Relaxed surfaces of ScAsTe (P213)

Miller indices refer to the conventional cell with roughly a = 6.8 Å. A slab's termination, or an adsorbate's site, needn't be the most stable one. Unless it was free, the lattice is the bulk crystal's, which may come from another functional.

A (100) slab with H added as an adsorbate (As8HSc8Te8, net moment 0.8 μB), relaxed in r2SCAN with the first 18 atoms held:
25
Lattice="6.8357 0 0 0 6.8357 0 0 0 26.6681" pbc="T T F"
Te 0.801 2.487 6.164
As 4.156 4.22 6.213
Sc 1.854 5.11 7.116
Sc 4.987 1.965 7.356
As 2.424 0.921 7.514
Te 5.779 5.852 7.499
Te 2.547 4.339 9.75
As 5.971 2.503 9.755
Sc 1.634 1.454 10.086
Sc 5.406 5.093 10.422
Te 4.404 0.991 11.191
As 1.044 5.886 11.244
As 4.462 4.367 12.924
Te 0.986 2.427 12.977
Sc 1.988 5.16 13.746
Sc 5.052 1.964 14.082
As 2.553 0.915 14.414
Te 5.965 5.915 14.418
Te 2.422 4.403 16.586
As 5.86 2.491 16.682
Sc 1.63 1.64 16.78
Sc 5.168 5.131 17.042
As 0.638 6.203 17.935
Te 4.183 0.946 18.011
H 1.184 5.721 19.255

A (100) slab with H added as an adsorbate (As8HSc8Te8, net moment 1 μB), relaxed in r2SCAN with the first 18 atoms held:
25
Lattice="6.8357 0 0 0 6.8357 0 0 0 26.6681" pbc="T T F"
Te 0.801 2.487 6.164
As 4.156 4.22 6.213
Sc 1.854 5.11 7.116
Sc 4.987 1.965 7.356
As 2.424 0.921 7.514
Te 5.779 5.852 7.499
Te 2.547 4.339 9.75
As 5.971 2.503 9.755
Sc 1.634 1.454 10.086
Sc 5.406 5.093 10.422
Te 4.404 0.991 11.191
As 1.044 5.886 11.244
As 4.462 4.367 12.924
Te 0.986 2.427 12.977
Sc 1.988 5.16 13.746
Sc 5.052 1.964 14.082
As 2.553 0.915 14.414
Te 5.965 5.915 14.418
As 5.965 2.552 16.637
Te 2.539 4.427 16.592
H 0.252 6.585 16.719
Sc 1.726 1.649 16.831
Sc 5.314 5.171 17.099
Te 4.315 1.024 18.002
As 0.74 6.255 18.159

A (100) slab with H added as an adsorbate (As8HSc8Te8, net moment 0.1 μB), relaxed in r2SCAN with the first 18 atoms held:
25
Lattice="6.8357 0 0 0 6.8357 0 0 0 26.6681" pbc="T T F"
Te 0.801 2.487 6.164
As 4.156 4.22 6.213
Sc 1.854 5.11 7.116
Sc 4.987 1.965 7.356
As 2.424 0.921 7.514
Te 5.779 5.852 7.499
Te 2.547 4.339 9.75
As 5.971 2.503 9.755
Sc 1.634 1.454 10.086
Sc 5.406 5.093 10.422
Te 4.404 0.991 11.191
As 1.044 5.886 11.244
As 4.462 4.367 12.924
Te 0.986 2.427 12.977
Sc 1.988 5.16 13.746
Sc 5.052 1.964 14.082
As 2.553 0.915 14.414
Te 5.965 5.915 14.418
Te 2.246 4.44 16.651
Sc 1.523 1.464 16.773
As 5.49 2.708 16.815
Sc 5.033 5.42 17.069
H 6.75 2.35 17.725
As 0.53 6.164 17.942
Te 3.988 1.085 18.223

A (100) slab with H added as an adsorbate (As8HSc8Te8, net moment 1 μB), relaxed in r2SCAN with the first 18 atoms held:
25
Lattice="6.8357 0 0 0 6.8357 0 0 0 26.6681" pbc="T T F"
Te 0.801 2.487 6.164
As 4.156 4.22 6.213
Sc 1.854 5.11 7.116
Sc 4.987 1.965 7.356
As 2.424 0.921 7.514
Te 5.779 5.852 7.499
Te 2.547 4.339 9.75
As 5.971 2.503 9.755
Sc 1.634 1.454 10.086
Sc 5.406 5.093 10.422
Te 4.404 0.991 11.191
As 1.044 5.886 11.244
As 4.462 4.367 12.924
Te 0.986 2.427 12.977
Sc 1.988 5.16 13.746
Sc 5.052 1.964 14.082
As 2.553 0.915 14.414
Te 5.965 5.915 14.418
Te 2.335 4.188 16.532
As 5.916 2.572 16.595
Sc 1.527 1.313 16.842
Sc 5.104 5.147 17.089
H 4.903 1.672 17.312
As 0.758 5.775 17.906
Te 3.512 0.202 18.65

A (100) slab with H added as an adsorbate (As8HSc8Te8, net moment 1 μB), relaxed in r2SCAN with the first 18 atoms held:
25
Lattice="6.8357 0 0 0 6.8357 0 0 0 26.6681" pbc="T T F"
Te 0.801 2.487 6.164
As 4.156 4.22 6.213
Sc 1.854 5.11 7.116
Sc 4.987 1.965 7.356
As 2.424 0.921 7.514
Te 5.779 5.852 7.499
Te 2.547 4.339 9.75
As 5.971 2.503 9.755
Sc 1.634 1.454 10.086
Sc 5.406 5.093 10.422
Te 4.404 0.991 11.191
As 1.044 5.886 11.244
As 4.462 4.367 12.924
Te 0.986 2.427 12.977
Sc 1.988 5.16 13.746
Sc 5.052 1.964 14.082
As 2.553 0.915 14.414
Te 5.965 5.915 14.418
As 5.851 2.608 16.597
Te 2.377 4.511 16.658
Sc 1.512 1.545 16.81
Sc 5.222 5.2 17.048
As 0.586 6.198 18.029
H 2.995 1.776 18.157
Te 4.735 1.008 18.307

A (100) slab with CO added as an adsorbate (As8COSc8Te8), relaxed in r2SCAN with the first 18 atoms held:
26
Lattice="6.8357 0 0 0 6.8357 0 0 0 26.6681" pbc="T T F"
Te 0.801 2.487 6.164
As 4.156 4.22 6.213
Sc 1.854 5.11 7.116
Sc 4.987 1.965 7.356
As 2.424 0.921 7.514
Te 5.779 5.852 7.499
Te 2.547 4.339 9.75
As 5.971 2.503 9.755
Sc 1.634 1.454 10.086
Sc 5.406 5.093 10.422
Te 4.404 0.991 11.191
As 1.044 5.886 11.244
As 4.462 4.367 12.924
Te 0.986 2.427 12.977
Sc 1.988 5.16 13.746
Sc 5.052 1.964 14.082
As 2.553 0.915 14.414
Te 5.965 5.915 14.418
As 5.887 2.528 16.631
Te 2.421 4.433 16.63
Sc 1.611 1.491 16.805
Sc 5.351 5.164 17.146
Te 4.269 0.984 17.999
As 0.849 6.06 17.973
O 4.777 4.413 19.38
C 4.468 3.859 20.321

A (100) slab with CO added as an adsorbate (As8COSc8Te8), relaxed in r2SCAN with the first 18 atoms held:
26
Lattice="6.8357 0 0 0 6.8357 0 0 0 26.6681" pbc="T T F"
Te 0.801 2.487 6.164
As 4.156 4.22 6.213
Sc 1.854 5.11 7.116
Sc 4.987 1.965 7.356
As 2.424 0.921 7.514
Te 5.779 5.852 7.499
Te 2.547 4.339 9.75
As 5.971 2.503 9.755
Sc 1.634 1.454 10.086
Sc 5.406 5.093 10.422
Te 4.404 0.991 11.191
As 1.044 5.886 11.244
As 4.462 4.367 12.924
Te 0.986 2.427 12.977
Sc 1.988 5.16 13.746
Sc 5.052 1.964 14.082
As 2.553 0.915 14.414
Te 5.965 5.915 14.418
Te 2.52 4.318 16.484
As 5.866 2.538 16.669
Sc 1.583 1.586 16.768
Sc 5.253 5.178 17.079
Te 4.145 0.976 17.918
As 0.739 6.23 18.424
C 0.093 0.603 19.65
O 6.731 1.324 20.525

A (100) slab with CO added as an adsorbate (As8COSc8Te8), relaxed in r2SCAN with the first 18 atoms held:
26
Lattice="6.8357 0 0 0 6.8357 0 0 0 26.6681" pbc="T T F"
Te 0.801 2.487 6.164
As 4.156 4.22 6.213
Sc 1.854 5.11 7.116
Sc 4.987 1.965 7.356
As 2.424 0.921 7.514
Te 5.779 5.852 7.499
Te 2.547 4.339 9.75
As 5.971 2.503 9.755
Sc 1.634 1.454 10.086
Sc 5.406 5.093 10.422
Te 4.404 0.991 11.191
As 1.044 5.886 11.244
As 4.462 4.367 12.924
Te 0.986 2.427 12.977
Sc 1.988 5.16 13.746
Sc 5.052 1.964 14.082
As 2.553 0.915 14.414
Te 5.965 5.915 14.418
As 5.843 2.496 16.652
Te 2.362 4.401 16.668
Sc 1.57 1.452 16.812
Sc 5.273 5.14 17.055
Te 4.221 0.929 18
As 0.74 6.032 17.955
O 3.87 2.733 21.895
C 4.215 1.681 22.104
